Relaxed point defects in Hf3GeO8 (I-42m)

Each is one defect in a periodic cell, named by the atoms that it adds and removes. Nearby atoms may have rearranged, and its site needn't be the most stable one. Unless it was free, the lattice is the bulk crystal's, which may come from another functional.

O in place of one Ge atom (Ge4Hf15O41, charge -5, atomic moments summing to 0.9 μB), loosely relaxed in r2SCAN:
60
Lattice="7.4758 2.4919 -5.2211 -2.4919 7.4758 -5.2211 7.4758 2.4919 5.2211" pbc="T T T"
O 4.032 8.956 -8.881
Hf 7.479 10.154 -7.866
Hf 5.139 7.59 -7.784
O 1.318 8.36 -7.064
O 3.493 6.612 -7.004
O 6.607 8.58 -6.906
O 3.703 8.753 -6.37
O 8.938 8.879 -6.171
O 5.904 6.426 -5.999
Ge 5.035 4.985 -5.326
Hf 2.421 7.419 -5.29
Ge 10.049 9.956 -5.3
Hf 7.464 7.533 -5.196
O 9.034 11.174 -4.49
O 8.91 6.152 -4.396
O 11.061 8.821 -4.381
O 5.997 3.856 -4.252
O -1.048 6.076 -4.257
O 3.918 6.076 -4.331
O 6.155 8.71 -4.202
O 8.432 3.519 -3.711
O 3.379 8.428 -3.727
O 3.446 3.473 -3.553
O 8.517 8.547 -3.55
O 11.435 6.432 -3.548
O 1.514 6.52 -3.521
O 6.525 6.373 -3.447
Hf 4.979 7.585 -2.822
Hf 7.156 9.859 -2.754
Hf 4.911 2.357 -2.718
Hf 2.481 4.984 -2.653
Hf 9.98 7.508 -2.623
Hf 7.405 4.825 -2.491
O 4.995 9.968 -2.375
O 11.173 4.128 -1.853
O 0.94 3.937 -1.773
O 4.047 6 -1.768
O 8.933 6.015 -1.814
O 5.89 3.803 -1.662
O 13.58 6.502 -1.416
O 6.371 8.431 -1.43
O 8.777 3.677 -1.182
O 1.332 1.418 -1.04
O 3.529 3.569 -0.975
O 3.671 8.531 -1.033
O 11.127 6.62 -0.89
O 8.789 8.383 -0.854
O 6.538 6.011 -0.774
Hf 9.961 5.007 -0.193
Ge 2.414 2.504 -0.091
Ge 7.412 7.46 -0.12
Hf 4.995 4.898 0.015
O 3.43 1.307 0.753
O 8.523 6.38 0.878
O 6.314 3.722 1.009
O 9.108 4.034 1.48
O 5.954 6.035 1.764
Hf 7.513 4.836 2.391
Hf 5.317 2.605 2.474
Hf 7.466 2.495 5.094

Hf in place of one O atom (Ge5Hf16O39, charge +2), loosely relaxed in r2SCAN:
60
Lattice="7.4758 2.4919 -5.2211 -2.4919 7.4758 -5.2211 7.4758 2.4919 5.2211" pbc="T T T"
Hf 4.958 9.948 -10.416
O 3.977 9.012 -8.755
Hf 4.945 7.403 -7.914
Hf 7.6 9.983 -7.904
O 1.465 8.47 -6.881
O 6.424 8.598 -6.837
O 6.05 6.119 -6.201
O 3.916 8.761 -6.201
O 8.917 8.921 -6.194
Ge 5.342 9.741 -5.635
Ge 4.98 5.03 -5.255
Hf 2.538 7.457 -5.271
Hf 7.53 7.522 -5.198
Ge 10.001 9.977 -5.243
O 6.093 3.968 -4.315
O 3.847 6.02 -4.319
O 8.814 6.019 -4.265
O 6.156 8.892 -4.258
O 11.171 9.004 -4.301
O 8.875 10.967 -4.257
O -1.123 6.069 -4.227
O 1.464 6.414 -3.657
O 6.392 6.546 -3.656
O 11.281 6.45 -3.555
O 8.531 8.428 -3.556
O 8.463 3.427 -3.467
O 3.585 3.477 -3.503
O 3.44 8.364 -3.54
Hf 7.386 5.018 -2.905
Hf 2.539 4.995 -2.65
Hf 7.48 9.967 -2.693
Hf 4.978 7.532 -2.575
Hf 5.033 2.481 -2.48
Hf 9.857 7.338 -2.46
O 4.009 5.969 -1.683
O 10.939 8.91 -1.741
O 10.962 3.982 -1.648
O 1.001 4.093 -1.642
O 6.053 4.088 -1.614
O 8.857 5.642 -1.584
O 6.007 9.03 -1.648
O 11.347 6.457 -0.961
O 8.594 8.552 -1.012
O 1.342 1.463 -0.864
O 3.543 3.53 -0.943
O 6.467 6.503 -0.931
O 3.605 8.563 -0.944
Ge 2.497 2.48 0.049
Hf 7.467 4.802 0.02
Ge 7.501 7.648 0.031
Hf 4.792 4.938 0.056
Hf 10.243 5.007 0.062
O 3.554 1.356 0.944
O 6.159 3.41 0.939
O 8.621 6.467 0.853
O 6.107 5.866 1.628
O 8.888 4.094 1.675
Hf 5.049 2.512 2.492
Hf 7.489 4.986 2.899
O 6.424 3.469 3.631

Hf in place of one O atom (Ge5Hf16O39, charge +4), loosely relaxed in r2SCAN:
60
Lattice="7.4758 2.4919 -5.2211 -2.4919 7.4758 -5.2211 7.4758 2.4919 5.2211" pbc="T T T"
O 3.987 9 -8.777
Hf 4.971 7.429 -7.907
Hf 7.622 9.985 -7.909
O 1.46 8.445 -6.888
O 6.422 8.607 -6.833
O 6.091 6.117 -6.182
O 3.91 8.77 -6.223
O 8.88 8.962 -6.183
Ge 5.351 9.713 -5.651
Hf 2.536 7.465 -5.269
Ge 4.998 5.063 -5.224
Hf 7.538 7.548 -5.172
Ge 9.977 10.007 -5.247
O 6.125 3.966 -4.348
O 8.817 6.01 -4.265
O 3.881 6.057 -4.284
O 11.071 8.971 -4.261
O -1.115 6.041 -4.206
O 6.14 8.89 -4.247
O 8.889 11.031 -4.249
O 1.485 6.421 -3.654
O 6.422 6.551 -3.617
O 3.463 8.422 -3.569
O 8.507 3.414 -3.548
O 3.619 3.496 -3.514
O 11.247 6.459 -3.541
O 8.509 8.466 -3.539
Hf 7.413 4.979 -2.972
Hf 2.529 4.996 -2.665
Hf 7.426 9.995 -2.701
Hf 4.956 7.526 -2.592
Hf 5.058 2.446 -2.474
Hf 9.856 7.431 -2.459
O 3.975 5.965 -1.663
O 10.976 8.911 -1.713
O 11.002 4.006 -1.64
O 1.024 4.115 -1.611
O 6.131 4.076 -1.63
O 6.052 8.969 -1.624
O 8.822 5.501 -1.497
O 1.374 1.461 -0.952
O 8.627 8.479 -0.986
O 3.539 3.526 -0.938
O 11.38 6.475 -0.946
O 3.629 8.532 -0.948
O 6.414 6.408 -0.836
Ge 2.489 2.454 0.046
Hf 7.412 4.768 0.044
Hf 10.341 5.068 0.047
Ge 7.481 7.614 0.031
Hf 4.976 9.911 0.001
Hf 4.611 4.962 0.063
O 6.079 3.517 0.846
O 3.571 1.366 0.946
O 8.593 6.419 0.867
O 8.809 4.099 1.535
O 6.101 5.853 1.658
Hf 5.033 2.524 2.477
Hf 7.476 5.039 2.973
O 6.463 3.438 3.579

Hf in place of one O atom (Ge5Hf16O39, charge +6), loosely relaxed in r2SCAN:
60
Lattice="7.4758 2.4919 -5.2211 -2.4919 7.4758 -5.2211 7.4758 2.4919 5.2211" pbc="T T T"
O 4.004 8.992 -8.754
Hf 5.095 7.491 -7.92
Hf 7.551 9.983 -7.897
O 1.447 8.439 -6.911
O 6.481 8.559 -6.931
O 8.93 8.936 -6.284
O 6.089 6.091 -6.197
O 3.825 8.793 -6.204
Hf 2.437 7.378 -5.364
Hf 7.503 7.622 -5.29
Ge 4.958 5.07 -5.232
Ge 9.931 9.973 -5.238
Hf 12.431 12.41 -5.209
Ge 4.595 9.405 -4.778
O 6.282 9.216 -4.474
O 6.082 4 -4.286
O -1.15 6.045 -4.293
O 3.806 6.046 -4.309
O 10.983 8.842 -4.267
O 8.87 6.062 -4.202
O 8.936 11.079 -4.232
O 1.378 6.416 -3.761
O 6.416 6.662 -3.653
O 8.479 8.573 -3.68
O 8.51 3.459 -3.614
O 3.597 3.51 -3.482
O 11.358 6.444 -3.526
O 3.665 8.47 -3.546
Hf 7.405 5.012 -2.99
Hf 7.418 10.066 -2.751
Hf 2.478 5.018 -2.713
Hf 9.974 7.667 -2.703
Hf 5.05 2.462 -2.489
Hf 5.049 7.401 -2.372
O 6.029 9.038 -1.697
O 11.061 8.981 -1.727
O 11.038 3.935 -1.58
O 1.035 4.085 -1.632
O 3.991 5.867 -1.644
O 6.181 4.085 -1.521
O 8.769 5.016 -1.384
O 8.667 8.472 -1.149
O 11.378 6.453 -0.988
O 1.375 1.469 -0.939
O 3.569 3.441 -0.9
O 6.527 6.52 -0.94
O 3.657 8.442 -0.913
Hf 4.612 4.866 0.022
Ge 7.569 7.726 0.005
Ge 2.48 2.424 0.108
Hf 7.417 4.912 0.062
Hf 10.346 5.074 0.066
O 8.678 6.499 0.749
O 6.248 3.426 0.919
O 3.647 1.386 0.991
O 8.784 4.183 1.51
O 6.156 5.822 1.563
Hf 4.933 2.503 2.642
Hf 7.468 4.998 3.029
O 6.421 3.414 3.639

Hf in place of one O atom (Ge5Hf16O39, charge -2), loosely relaxed in r2SCAN:
60
Lattice="7.4758 2.4919 -5.2211 -2.4919 7.4758 -5.2211 7.4758 2.4919 5.2211" pbc="T T T"
O 4.054 9.036 -8.746
Hf 4.976 7.403 -7.909
Hf 7.572 9.965 -7.909
O 6.379 8.571 -6.868
O 1.451 8.46 -6.82
O 6.05 6.131 -6.288
O 3.925 8.709 -6.153
O 8.642 9.121 -6.081
Ge 5.245 9.846 -5.549
Ge 5.01 5.058 -5.293
Ge 10.007 9.967 -5.3
Hf 2.537 7.426 -5.232
Hf 7.481 7.601 -5.131
O 6.271 4.072 -4.469
O 3.765 5.933 -4.347
O 11.206 9.038 -4.346
O -1.109 6.265 -4.236
O 1.171 8.57 -4.204
O 6.076 8.886 -4.221
O 9.007 11.033 -4.219
O 8.6 6.307 -3.965
O 6.157 6.501 -3.816
O 3.898 3.497 -3.665
O 1.363 6.161 -3.596
O 11.261 6.487 -3.587
O 8.522 3.593 -3.45
O 3.475 8.37 -3.525
O 8.527 8.601 -3.515
Hf 7.305 5.13 -2.875
Hf 2.631 4.77 -2.676
Hf 7.397 9.98 -2.579
Hf 5.064 2.385 -2.461
Hf 9.781 7.348 -2.475
Hf 4.954 7.463 -2.544
O 10.97 8.902 -1.788
O 6.226 3.837 -1.692
O 10.907 4.054 -1.694
O 3.623 6.191 -1.613
O 6.005 8.867 -1.6
O 8.848 5.741 -1.461
O 1.082 4.102 -1.443
O 6.11 6.159 -1.297
O 3.746 3.652 -1.216
O 1.327 1.283 -1.025
O 11.409 6.438 -1.002
O 8.669 8.563 -0.965
O 3.517 8.706 -0.929
Hf 4.785 4.95 -0.067
Hf 7.477 5.017 0.048
Hf 14.942 4.998 -0.01
Ge 2.491 2.448 0.135
Hf 10.309 4.983 0.099
Ge 7.611 7.663 0.226
O 6.093 3.418 0.807
O 8.944 6.126 1.288
O 8.907 3.888 1.601
O 6.14 5.899 1.619
Hf 5.022 2.526 2.463
Hf 7.624 5.036 2.857
O 6.462 3.492 3.451

Hf in place of one O atom (Ge5Hf16O39, charge +3, atomic moments summing to 0.9 μB), loosely relaxed in r2SCAN:
60
Lattice="7.4758 2.4919 -5.2211 -2.4919 7.4758 -5.2211 7.4758 2.4919 5.2211" pbc="T T T"
O 3.978 9.005 -8.764
Hf 4.952 7.409 -7.91
Hf 7.605 9.981 -7.913
O 1.462 8.471 -6.881
O 6.424 8.603 -6.834
O 6.065 6.114 -6.195
O 3.916 8.766 -6.21
O 8.913 8.929 -6.198
Ge 5.35 9.728 -5.638
Hf 2.538 7.46 -5.275
Ge 4.982 5.04 -5.245
Hf 7.536 7.534 -5.193
Ge 9.991 9.988 -5.247
Hf 12.437 12.422 -5.203
O 6.1 3.968 -4.321
O 3.857 6.032 -4.305
O 8.818 6.015 -4.267
O 6.158 8.894 -4.253
O 11.15 9.001 -4.298
O 8.876 10.986 -4.255
O -1.123 6.059 -4.219
O 1.467 6.409 -3.666
O 6.404 6.552 -3.647
O 3.449 8.387 -3.555
O 8.533 8.44 -3.556
O 8.476 3.421 -3.497
O 3.595 3.478 -3.502
O 11.275 6.463 -3.544
Hf 7.394 5.008 -2.946
Hf 2.536 4.997 -2.656
Hf 7.465 9.968 -2.69
Hf 4.969 7.53 -2.585
Hf 5.048 2.47 -2.478
Hf 9.846 7.357 -2.453
O 4.005 5.962 -1.676
O 10.949 8.905 -1.733
O 10.966 3.989 -1.645
O 1.01 4.096 -1.633
O 6.096 4.087 -1.613
O 8.843 5.615 -1.575
O 6.014 9.008 -1.641
O 8.593 8.537 -1.012
O 3.603 8.556 -0.954
O 1.349 1.461 -0.89
O 3.545 3.538 -0.932
O 6.454 6.464 -0.891
O 11.349 6.456 -0.946
Ge 2.496 2.467 0.046
Hf 7.457 4.792 0.03
Ge 7.497 7.639 0.034
Hf 4.715 4.95 0.064
Hf 10.276 5.024 0.064
O 8.616 6.445 0.848
O 3.562 1.362 0.947
O 6.143 3.461 0.913
O 8.851 4.095 1.64
O 6.113 5.864 1.638
Hf 5.041 2.511 2.492
Hf 7.483 4.998 2.938
O 6.427 3.46 3.624

Hf in place of one O atom (Ge5Hf16O39, charge +1, atomic moments summing to 0.8 μB), loosely relaxed in r2SCAN:
60
Lattice="7.4758 2.4919 -5.2211 -2.4919 7.4758 -5.2211 7.4758 2.4919 5.2211" pbc="T T T"
O 3.989 9.008 -8.762
Hf 4.937 7.427 -7.889
Hf 7.591 9.99 -7.895
O 1.473 8.472 -6.897
O 6.413 8.587 -6.842
O 6.058 6.1 -6.19
O 3.897 8.775 -6.195
O 8.893 8.899 -6.181
Ge 5.359 9.73 -5.629
Hf 2.527 7.475 -5.254
Ge 5.005 5.028 -5.212
Hf 7.518 7.474 -5.195
Ge 9.991 9.957 -5.247
Hf 12.45 12.434 -5.2
O 6.097 3.943 -4.28
O 3.865 6.04 -4.299
O 8.78 5.989 -4.313
O 6.157 8.841 -4.266
O 11.117 8.971 -4.267
O 8.881 10.968 -4.27
O -1.092 6.083 -4.245
O 1.493 6.431 -3.618
O 11.238 6.433 -3.575
O 6.393 6.509 -3.628
O 8.505 8.425 -3.555
O 8.479 3.426 -3.496
O 3.58 3.481 -3.511
O 3.446 8.407 -3.542
Hf 7.436 5.001 -2.848
Hf 7.464 9.971 -2.683
Hf 2.52 4.972 -2.64
Hf 4.964 7.507 -2.592
Hf 5.035 2.487 -2.499
Hf 9.886 7.416 -2.487
O 10.987 3.993 -1.668
O 0.974 4.059 -1.677
O 3.986 5.966 -1.668
O 10.946 8.94 -1.694
O 5.992 9.003 -1.665
O 6.018 4.046 -1.591
O 8.927 5.831 -1.621
O 11.408 6.471 -0.977
O 8.576 8.584 -0.986
O 1.371 1.426 -0.919
O 3.532 3.537 -0.946
O 6.449 6.473 -0.937
O 3.614 8.536 -0.93
Ge 2.484 2.467 0.021
Hf 7.517 4.747 -0.041
Hf 10.271 5.014 0.019
Ge 7.497 7.608 0.014
Hf 4.805 4.941 0.079
O 3.542 1.351 0.928
O 8.626 6.455 0.86
O 6.122 3.544 1.076
O 8.902 4.055 1.642
O 6.06 5.965 1.643
Hf 5.046 2.547 2.512
Hf 7.446 4.96 2.814
O 6.449 3.454 3.661

Hf in place of one O atom (Ge5Hf16O39, charge +5, atomic moments summing to 0.8 μB), loosely relaxed in r2SCAN:
60
Lattice="7.4758 2.4919 -5.2211 -2.4919 7.4758 -5.2211 7.4758 2.4919 5.2211" pbc="T T T"
O 4.014 8.974 -8.762
Hf 5.093 7.494 -7.89
Hf 7.598 10.002 -7.884
O 3.602 6.515 -6.945
O 1.423 8.425 -6.893
O 6.336 8.736 -6.732
O 6.099 6.11 -6.191
O 3.772 8.809 -6.216
O 8.869 8.956 -6.207
Hf 2.497 7.438 -5.261
Ge 5.001 9.691 -5.336
Ge 9.957 10.002 -5.267
Ge 4.979 5.066 -5.231
Hf 7.503 7.581 -5.183
O 6.101 3.959 -4.34
O 3.858 6.057 -4.299
O 10.969 8.858 -4.268
O -1.076 6.017 -4.17
O 8.838 6.051 -4.234
O 8.941 11.079 -4.241
O 6.051 8.903 -4.146
O 1.456 6.453 -3.657
O 8.506 3.419 -3.595
O 11.331 6.437 -3.588
O 6.42 6.551 -3.632
O 3.485 8.41 -3.56
O 8.448 8.541 -3.589
O 3.602 3.519 -3.523
Hf 7.401 4.964 -2.97
Hf 2.494 5.007 -2.693
Hf 10.009 7.663 -2.657
Hf 7.399 10.054 -2.705
Hf 4.983 7.516 -2.554
Hf 5.024 2.42 -2.51
O 3.978 5.938 -1.684
O 6.142 4.048 -1.594
O 11.084 3.97 -1.609
O 0.982 4.138 -1.628
O 6.158 8.933 -1.531
O 8.788 5.106 -1.411
O 1.37 1.483 -0.957
O 3.531 3.497 -0.957
O 11.371 6.507 -1.012
O 8.758 8.417 -1.046
O 6.449 6.432 -0.903
O 3.706 8.458 -0.913
Ge 7.485 7.695 -0.073
Hf 4.627 4.921 -0.015
Hf 10.364 5.095 0.02
Hf 4.981 9.905 0.023
Ge 2.481 2.463 0.072
Hf 7.434 4.874 0.074
O 6.216 3.397 0.848
O 8.607 6.483 0.793
O 3.57 1.375 0.964
O 8.82 4.126 1.504
O 6.101 5.797 1.606
Hf 5.022 2.494 2.502
Hf 7.463 5.022 3.006
O 6.474 3.393 3.592

Hf in place of one O atom (Ge5Hf16O39, charge -1, atomic moments summing to 0.9 μB), loosely relaxed in r2SCAN:
60
Lattice="7.4758 2.4919 -5.2211 -2.4919 7.4758 -5.2211 7.4758 2.4919 5.2211" pbc="T T T"
O 4.051 9.015 -8.789
Hf 4.953 7.437 -7.873
Hf 7.595 9.956 -7.927
O 6.354 8.608 -6.873
O 1.466 8.441 -6.813
O 6.113 6.155 -6.242
O 3.955 8.677 -6.153
O 8.553 9.158 -6.049
Ge 5.311 9.846 -5.619
Ge 4.977 5.069 -5.366
Ge 9.978 9.972 -5.349
Hf 2.56 7.432 -5.207
Hf 7.497 7.605 -5.105
O 6.232 4.082 -4.504
O 3.859 5.947 -4.256
O 11.076 9.052 -4.251
O -1.074 6.286 -4.216
O 1.225 8.612 -4.174
O 6.114 8.927 -4.222
O 8.966 10.994 -4.211
O 8.661 6.267 -4.01
O 3.852 3.433 -3.67
O 6.25 6.569 -3.722
O 8.614 3.638 -3.619
O 1.42 6.207 -3.578
O 11.229 6.472 -3.539
O 3.535 8.412 -3.534
O 8.494 8.552 -3.451
Hf 7.32 5.069 -2.955
Hf 2.655 4.776 -2.708
Hf 7.371 9.99 -2.61
Hf 5.086 2.382 -2.457
Hf 4.928 7.426 -2.529
Hf 9.753 7.333 -2.434
O 6.531 3.63 -1.831
O 10.903 4.064 -1.698
O 11.059 8.815 -1.69
O 6.031 8.793 -1.572
O 1.136 4.121 -1.46
O 8.777 5.694 -1.469
O 3.49 6.275 -1.521
O 3.911 3.772 -1.291
O 5.957 5.925 -1.269
O 1.303 1.268 -1.064
O 11.358 6.406 -0.97
O 8.739 8.532 -0.914
O 3.478 8.758 -0.929
Hf 7.408 5.037 0.045
Ge 2.481 2.394 0.138
Hf 10.299 4.938 0.107
Hf 4.606 5.014 0.064
Ge 7.561 7.664 0.164
O 6.03 3.542 0.726
O 8.895 6.183 1.213
O 8.882 3.946 1.6
O 6.115 5.945 1.628
Hf 5.014 2.512 2.463
Hf 7.629 5.072 2.891
O 6.437 3.535 3.419
Hf 7.462 2.501 5.198

Hf in place of one O atom (Ge5Hf16O39, charge -3, atomic moments summing to 0.7 μB), loosely relaxed in r2SCAN:
60
Lattice="7.4758 2.4919 -5.2211 -2.4919 7.4758 -5.2211 7.4758 2.4919 5.2211" pbc="T T T"
O 4.052 9.033 -8.754
Hf 4.957 7.409 -7.906
Hf 7.576 9.989 -7.901
O 6.359 8.581 -6.858
O 1.456 8.494 -6.833
O 6.057 6.128 -6.269
O 3.931 8.69 -6.159
O 8.618 9.116 -6.071
Ge 5.341 9.786 -5.598
Ge 5.028 5.055 -5.255
Ge 10.006 9.96 -5.325
Hf 2.538 7.446 -5.234
Hf 7.49 7.564 -5.122
O 6.28 4.052 -4.445
O 3.753 5.938 -4.35
O 11.183 9.039 -4.334
O -1.109 6.292 -4.222
O 1.162 8.575 -4.219
O 6.114 8.838 -4.226
O 9.009 11.026 -4.24
O 8.582 6.296 -3.978
O 6.137 6.461 -3.789
O 3.902 3.505 -3.676
O 1.365 6.168 -3.57
O 11.186 6.492 -3.577
O 8.545 3.619 -3.467
O 3.484 8.395 -3.524
O 8.529 8.598 -3.517
Hf 7.332 5.124 -2.829
Hf 2.619 4.765 -2.699
Hf 7.409 9.975 -2.569
Hf 5.071 2.407 -2.476
Hf 9.773 7.38 -2.468
Hf 4.936 7.454 -2.538
O 10.969 8.904 -1.775
O 6.267 3.78 -1.68
O 10.955 4.07 -1.724
O 3.577 6.218 -1.615
O 6.006 8.852 -1.605
O 1.078 4.102 -1.467
O 8.88 5.838 -1.45
O 6.08 6.116 -1.275
O 3.763 3.695 -1.232
O 1.344 1.275 -1.027
O 11.461 6.441 -1.008
O 8.651 8.63 -0.958
O 3.54 8.701 -0.92
Hf 0.005 0.018 -0.008
Hf 7.5 4.869 0.02
Hf 4.777 4.959 -0.031
Ge 2.489 2.445 0.131
Hf 10.32 4.974 0.057
Ge 7.585 7.645 0.203
O 5.942 3.49 0.867
O 8.938 6.09 1.265
O 8.885 3.838 1.601
O 6.123 5.947 1.628
Hf 5.03 2.572 2.463
Hf 7.616 5.039 2.822
O 6.493 3.49 3.46

Ge in place of one O atom (Ge6Hf15O39, charge +2), loosely relaxed in r2SCAN:
60
Lattice="7.4758 2.4919 -5.2211 -2.4919 7.4758 -5.2211 7.4758 2.4919 5.2211" pbc="T T T"
O 3.966 8.99 -8.829
Hf 4.858 7.452 -7.903
Hf 7.554 9.943 -7.921
O 1.406 8.516 -6.885
O 6.337 8.584 -6.8
O 3.755 8.679 -6.288
O 6.1 6.065 -6.178
O 8.845 8.904 -6.18
Ge 5.195 9.277 -5.485
Hf 2.427 7.414 -5.269
Hf 7.463 2.513 -5.203
Ge 5.041 5.03 -5.167
Hf 7.594 7.384 -5.178
Ge 9.902 10.012 -5.24
O 8.895 6.022 -4.282
O 3.911 6.11 -4.307
O -1.012 6.172 -4.266
O 11.038 8.952 -4.309
O 8.854 11.093 -4.277
O 6.098 3.92 -4.245
O 6.171 8.633 -4.179
O 3.549 8.585 -3.653
O 6.441 6.415 -3.589
O 1.578 6.512 -3.568
O 8.511 8.485 -3.586
O 3.552 3.531 -3.519
O 8.434 3.465 -3.365
Hf 5.004 2.491 -2.58
Hf 2.5 4.992 -2.606
Hf 7.486 5.08 -2.636
Hf 4.966 7.506 -2.621
Hf 9.966 7.471 -2.647
Hf 7.455 9.944 -2.618
O 0.98 4.036 -1.678
O 4.003 5.981 -1.681
O 9.039 6.021 -1.692
O 10.941 8.898 -1.683
O 5.93 9.015 -1.66
O 6.072 3.958 -1.576
O 10.83 4.004 -1.638
O 6.387 6.446 -0.95
O 3.5 8.569 -0.994
O 8.494 8.597 -0.973
O 1.342 1.457 -0.902
O 3.572 3.604 -0.923
O 11.469 6.419 -0.918
Ge 7.736 3.999 -0.09
Ge 2.523 2.469 -0.023
Hf 4.896 5.062 0.026
Hf 10.121 5.202 0.024
Ge 7.46 7.502 0.017
O 8.675 6.531 0.921
O 3.532 1.364 0.957
O 6.329 3.888 1.047
O 8.887 3.987 1.629
O 6.035 6.162 1.646
O 3.984 3.991 1.66
Hf 4.964 2.471 2.627
Hf 7.364 5.011 2.712
O 6.454 3.465 3.586

Ge in place of one O atom (Ge6Hf15O39, charge +4), loosely relaxed in r2SCAN:
60
Lattice="7.4758 2.4919 -5.2211 -2.4919 7.4758 -5.2211 7.4758 2.4919 5.2211" pbc="T T T"
O 4.174 9.176 -8.444
Hf 4.99 7.281 -7.876
Hf 7.763 9.952 -7.928
O 6.448 8.583 -7.003
O 1.39 8.382 -6.83
O 6.032 6.17 -6.276
O 8.911 8.962 -6.226
O 3.756 8.787 -6.027
Hf 2.443 7.328 -5.322
Hf 7.503 7.555 -5.292
Ge 5.05 5.065 -5.239
Ge 9.98 9.976 -5.184
Ge 4.678 9.693 -4.716
O 6.261 4.09 -4.356
O -1.004 6.16 -4.355
O 8.845 6.04 -4.25
O 3.977 6.136 -4.291
O 6.242 8.998 -4.308
O 11.211 9.018 -4.298
O 9.03 11.133 -4.195
O 6.446 6.684 -3.652
O 8.6 8.507 -3.67
O 3.571 3.553 -3.58
O 1.645 6.432 -3.637
O 11.419 6.515 -3.553
O 3.636 8.666 -3.519
O 8.472 3.474 -3.236
Hf 7.375 5.241 -2.753
Hf 7.453 9.877 -2.674
Hf 2.526 4.953 -2.601
Hf 9.877 7.39 -2.568
Hf 4.798 2.395 -2.526
Hf 4.95 7.448 -2.506
Ge 7.607 2.623 -1.767
O 6.037 3.937 -1.761
O 1.007 4.037 -1.655
O 10.925 8.904 -1.708
O 5.939 9.012 -1.698
O 10.892 3.998 -1.559
O 8.957 5.815 -1.607
O 3.996 5.926 -1.622
O 6.394 6.393 -1.029
O 8.549 8.426 -1.022
O 1.37 1.447 -0.853
O 3.618 3.488 -0.936
O 11.444 6.406 -0.908
O 3.579 8.6 -0.876
Hf 0.031 0.045 -0.025
Hf 4.995 4.985 0.007
Ge 7.454 7.426 0.012
Ge 2.51 2.478 0.058
Hf 10.064 5.083 0.088
O 8.616 6.42 0.945
O 3.558 1.354 1.007
O 6.349 3.68 1.022
O 6.111 6.024 1.544
O 9.039 4.016 1.633
Hf 7.539 4.985 2.603
Hf 4.926 2.608 2.738
O 6.504 3.523 3.559

Ge in place of one O atom (Ge6Hf15O39, charge +6), loosely relaxed in r2SCAN:
60
Lattice="7.4758 2.4919 -5.2211 -2.4919 7.4758 -5.2211 7.4758 2.4919 5.2211" pbc="T T T"
O 4.047 9.067 -8.427
Hf 4.981 7.164 -7.934
Hf 7.78 10.002 -7.885
O 6.386 8.589 -7.12
Ge 4.975 9.836 -7.032
O 1.517 8.416 -6.815
O 6.012 6.142 -6.254
O 8.938 8.954 -6.321
O 4.135 8.838 -5.764
Hf 2.489 7.418 -5.267
Hf 7.477 7.574 -5.321
Ge 5.01 5.05 -5.215
Ge 9.931 9.879 -5.1
O 6.533 9.479 -4.792
O -1.206 6.095 -4.547
O 11.233 8.925 -4.293
O 6.162 4.069 -4.208
O 8.789 5.996 -4.223
O 3.99 6.155 -4.221
Ge 4.868 9.522 -4.154
O 9.001 11.134 -4.174
O 8.716 8.562 -3.794
O 1.534 6.411 -3.743
O 3.524 3.616 -3.61
O 6.445 6.846 -3.644
O 11.414 6.488 -3.532
O 3.457 8.493 -3.454
O 8.421 3.441 -2.941
Hf 7.589 9.937 -2.751
Hf 7.361 5.285 -2.735
Hf 2.39 4.959 -2.641
Hf 4.731 2.509 -2.548
Hf 9.883 7.406 -2.54
Hf 4.819 7.251 -2.442
O 5.69 9.181 -2.38
O 10.896 8.946 -1.659
O 6.26 3.773 -1.563
O 0.973 4.001 -1.615
O 3.994 5.677 -1.595
O 8.915 5.853 -1.589
O 10.873 4.02 -1.501
O 8.412 8.499 -1.152
O 6.334 6.384 -1.072
O 3.622 3.384 -0.899
O 11.355 6.455 -0.9
O 1.311 1.326 -0.771
O 3.616 8.456 -0.827
Ge 7.432 7.446 -0.06
Hf 14.829 4.991 0.007
Ge 2.444 2.436 0.066
Hf 5.013 4.856 0.071
Hf 10.004 5.109 0.114
O 8.567 6.466 0.917
O 3.493 1.358 1.056
O 6.46 3.552 1.177
O 6.122 5.909 1.545
O 9.118 4.16 1.797
Hf 7.489 4.907 2.702
Hf 4.859 2.592 2.775
O 6.363 3.521 3.717

Ge in place of one O atom (Ge6Hf15O39, charge -2), loosely relaxed in r2SCAN:
60
Lattice="7.4758 2.4919 -5.2211 -2.4919 7.4758 -5.2211 7.4758 2.4919 5.2211" pbc="T T T"
O 4.103 9.029 -8.726
Hf 7.464 9.974 -7.902
Hf 4.965 7.446 -7.822
O 6.558 8.291 -6.978
O 1.458 8.423 -6.933
O 6.082 6.019 -6.167
O 3.728 8.739 -6.166
O 8.925 8.853 -6.162
Hf 2.423 7.395 -5.262
Ge 9.964 9.998 -5.265
Ge 5.039 4.985 -5.154
Hf -2.457 7.483 -5.241
Hf 7.456 7.484 -5.233
Ge 4.642 9.647 -4.89
O 6.108 3.846 -4.283
O -1.02 6.128 -4.308
O 3.93 6.092 -4.302
O 8.88 6.143 -4.319
O 11.057 8.948 -4.296
O 9.01 11.153 -4.291
O 5.996 8.612 -4.16
O 8.636 3.632 -3.778
O 6.46 6.38 -3.559
O 11.369 6.542 -3.551
O 3.588 8.578 -3.593
O 8.437 8.558 -3.623
O 3.542 3.538 -3.506
O 1.597 6.496 -3.547
Hf 9.886 7.54 -2.682
Hf 5.004 2.469 -2.589
Hf 7.543 4.916 -2.63
Hf 2.484 4.978 -2.576
Hf 5.055 7.433 -2.584
Hf 7.419 10.014 -2.632
O 11.036 4.007 -1.753
O 0.996 3.978 -1.661
O 5.841 4.062 -1.709
O 3.97 5.98 -1.661
O 9.03 6.057 -1.713
O 10.944 8.916 -1.679
O 5.978 8.999 -1.66
O 1.419 1.418 -0.978
O 11.527 6.383 -0.95
O 8.527 8.546 -0.963
O 3.536 3.55 -0.901
O 6.34 6.464 -0.938
O 3.617 8.557 -0.945
Ge 8.497 3.408 -0.83
Ge 2.451 2.461 0.046
Hf 4.947 4.973 -0.012
Hf 10.081 5.092 0.01
Ge 7.471 7.462 0.007
O 3.652 1.417 0.879
O 6.136 3.557 1.047
O 8.605 6.472 0.955
O 5.997 6.009 1.621
O 9.032 4.103 1.767
Hf 4.971 2.613 2.628
Hf 7.476 5.015 2.619
O 6.561 3.476 3.556
